Relaxed point defects in MgAg5Zn4 (P4/mmm)

Each is one defect in a periodic cell, named by the atoms that it adds and removes. Nearby atoms may have rearranged, and its site needn't be the most stable one. Unless it was free, the lattice is the bulk crystal's, which may come from another functional.

One Ag vacancy (Ag44Mg9Zn36), relaxed in r2SCAN:
89
Lattice="9.4275 0 0 0 9.4275 0 0 0 16.1885" pbc="T T T"
Mg 3.162 3.162 0
Mg 6.285 3.173 0
Mg 9.408 3.162 0
Mg 3.173 6.285 0
Mg 6.285 6.285 0
Mg 9.397 6.285 0
Mg 3.162 9.408 0
Mg 6.285 9.397 0
Mg 9.408 9.408 0
Ag 1.571 1.571 1.785
Ag 4.748 1.571 1.817
Ag 7.822 1.571 1.817
Ag 1.571 4.748 1.817
Ag 1.571 7.822 1.817
Ag 4.752 4.752 1.877
Ag 7.818 4.752 1.877
Ag 4.752 7.818 1.877
Ag 7.818 7.818 1.877
Zn 3.148 3.148 3.304
Zn 9.422 3.148 3.304
Zn 3.148 9.422 3.304
Zn 9.422 9.422 3.304
Zn 6.285 0.038 3.461
Zn 6.285 3.104 3.461
Zn 0.038 6.285 3.461
Zn 3.104 6.285 3.461
Zn 6.285 6.285 3.535
Ag 1.571 1.571 4.861
Ag 4.597 1.571 4.991
Ag 7.973 1.571 4.991
Ag 1.571 4.597 4.991
Ag 4.638 4.638 4.997
Ag 7.932 4.638 4.997
Ag 4.638 7.932 4.997
Ag 7.932 7.932 4.997
Ag 1.571 7.973 4.991
Zn 6.285 0.003 6.472
Zn 6.285 3.139 6.472
Zn 0.003 6.285 6.472
Zn 3.139 6.285 6.472
Zn 6.285 6.285 6.486
Zn 0.167 0.167 6.707
Zn 2.976 0.167 6.707
Zn 0.167 2.976 6.707
Zn 2.976 2.976 6.707
Ag 4.804 1.571 8.094
Ag 7.766 1.571 8.094
Ag 4.694 4.694 8.094
Ag 7.876 4.694 8.094
Ag 1.571 4.804 8.094
Ag 1.571 7.766 8.094
Ag 4.694 7.876 8.094
Ag 7.876 7.876 8.094
Zn 0.167 0.167 9.481
Zn 2.976 0.167 9.481
Zn 0.167 2.976 9.481
Zn 2.976 2.976 9.481
Zn 6.285 0.003 9.716
Zn 6.285 3.139 9.716
Zn 0.003 6.285 9.716
Zn 3.139 6.285 9.716
Zn 6.285 6.285 9.703
Ag 4.597 1.571 11.198
Ag 7.973 1.571 11.198
Ag 1.571 4.597 11.198
Ag 4.638 4.638 11.191
Ag 7.932 4.638 11.191
Ag 4.638 7.932 11.191
Ag 7.932 7.932 11.191
Ag 1.571 7.973 11.198
Ag 1.571 1.571 11.327
Zn 6.285 0.038 12.728
Zn 6.285 3.104 12.728
Zn 0.038 6.285 12.728
Zn 3.104 6.285 12.728
Zn 6.285 6.285 12.653
Zn 3.148 3.148 12.885
Zn 9.422 3.148 12.885
Zn 3.148 9.422 12.885
Zn 9.422 9.422 12.885
Ag 4.752 4.752 14.312
Ag 7.818 4.752 14.312
Ag 4.752 7.818 14.312
Ag 7.818 7.818 14.312
Ag 1.571 1.571 14.403
Ag 4.748 1.571 14.372
Ag 7.822 1.571 14.372
Ag 1.571 4.748 14.372
Ag 1.571 7.822 14.372
